Relaxed structures from a DFT study of Ta on W's site in WS2 (P63/mmc); 2H polytype, at the measured lattice

They can include metastable forms, forms that only their symmetry keeps from distorting, and reference structures, such as a clean host or a free molecule. Many lattices were held, and may come from another functional. Learned potentials proposed many of the starting structures, and made any amorphous part.

A supercell with the defect (80 S, 1 Ta and 39 W atoms, charge -1), relaxed in r2SCAN:
120
Lattice="6.306 -10.9223 0 3.153 0 12.323 -11.0355 -8.1917 0" pbc="T T T"
S -3.155 -18.204 1.513
S -4.732 -15.473 1.513
S -1.579 -15.473 1.513
S -6.308 -12.742 1.514
S -3.155 -12.743 1.513
S -0.002 -12.743 1.514
S 3.151 -12.743 1.513
S -7.884 -10.012 1.514
S -4.732 -10.012 1.514
S -1.579 -10.012 1.514
S 1.575 -10.012 1.513
S 4.728 -10.012 1.513
S -6.308 -7.282 1.514
S -3.156 -7.282 1.514
S -0.002 -7.281 1.513
S 3.151 -7.281 1.514
S -4.732 -4.551 1.513
S -1.579 -4.551 1.513
S 1.575 -4.55 1.513
S -0.002 -1.82 1.512
W -4.731 -17.293 3.081
W -1.578 -17.293 3.08
W -6.307 -14.562 3.081
W -3.155 -14.563 3.081
W -0.002 -14.563 3.08
W -7.884 -11.832 3.082
W -4.731 -11.832 3.081
W -1.578 -11.832 3.08
W 1.575 -11.832 3.08
W 4.728 -11.832 3.079
W -9.461 -9.102 3.08
W -6.308 -9.102 3.082
W -3.155 -9.102 3.081
W -0.002 -9.102 3.08
W 3.152 -9.101 3.08
W -4.732 -6.371 3.081
W -1.579 -6.371 3.08
W 1.575 -6.37 3.08
W -3.155 -3.641 3.08
W -0.002 -3.64 3.079
S -3.154 -18.204 4.648
S -4.731 -15.473 4.648
S -1.578 -15.473 4.648
S -6.307 -12.742 4.648
S -3.154 -12.742 4.648
S -0.001 -12.742 4.647
S 3.152 -12.742 4.647
S -7.885 -10.012 4.649
S -4.731 -10.012 4.648
S -1.578 -10.012 4.647
S 1.575 -10.012 4.647
S 4.728 -10.012 4.647
S -6.308 -7.281 4.648
S -3.155 -7.281 4.648
S -0.002 -7.281 4.647
S 3.151 -7.281 4.647
S -4.731 -4.551 4.648
S -1.578 -4.55 4.647
S 1.574 -4.55 4.648
S -0.002 -1.82 4.647
S -1.572 -17.292 7.678
S -3.149 -14.564 7.676
S 0.005 -14.562 7.676
S 3.159 -14.56 7.675
S -4.724 -11.834 7.678
S -1.572 -11.833 7.675
S 1.578 -11.832 7.674
S 4.725 -11.831 7.674
S -6.272 -9.085 7.662
S -3.139 -9.1 7.674
S 0.006 -9.104 7.674
S 3.155 -9.104 7.674
S 6.305 -9.099 7.674
S -4.718 -6.364 7.675
S -1.57 -6.371 7.675
S 1.578 -6.379 7.674
S 4.734 -6.378 7.674
S 3.157 -3.674 7.661
S 0.003 -3.641 7.677
S 1.553 -0.894 7.661
W -1.571 -15.472 9.242
W 1.585 -15.469 9.242
W -3.148 -12.744 9.242
W 0.004 -12.742 9.242
W 3.153 -12.74 9.242
W -4.71 -10.011 9.242
W -1.567 -10.012 9.242
W 1.58 -10.013 9.242
W 4.73 -10.012 9.242
W 7.879 -10.002 9.242
W -6.292 -7.269 9.242
W -3.144 -7.279 9.242
W 0.005 -7.287 9.242
W 3.156 -7.286 9.242
W 6.307 -7.284 9.242
W -1.572 -4.551 9.242
W 1.574 -4.564 9.242
W 4.739 -4.564 9.242
W -0.01 -1.82 9.241
Ta 3.158 -1.821 9.242
S -1.571 -17.291 10.805
S -3.149 -14.564 10.808
S 0.006 -14.562 10.808
S 3.16 -14.56 10.808
S -4.723 -11.833 10.805
S -1.571 -11.833 10.808
S 1.578 -11.832 10.809
S 4.726 -11.831 10.809
S 7.859 -11.816 10.822
S -6.271 -9.084 10.823
S -3.139 -9.1 10.809
S 0.007 -9.104 10.81
S 3.156 -9.103 10.809
S 6.305 -9.099 10.81
S -4.718 -6.364 10.809
S -1.569 -6.371 10.808
S 1.578 -6.379 10.809
S 4.734 -6.378 10.81
S 3.157 -3.674 10.823
S 0.004 -3.641 10.805
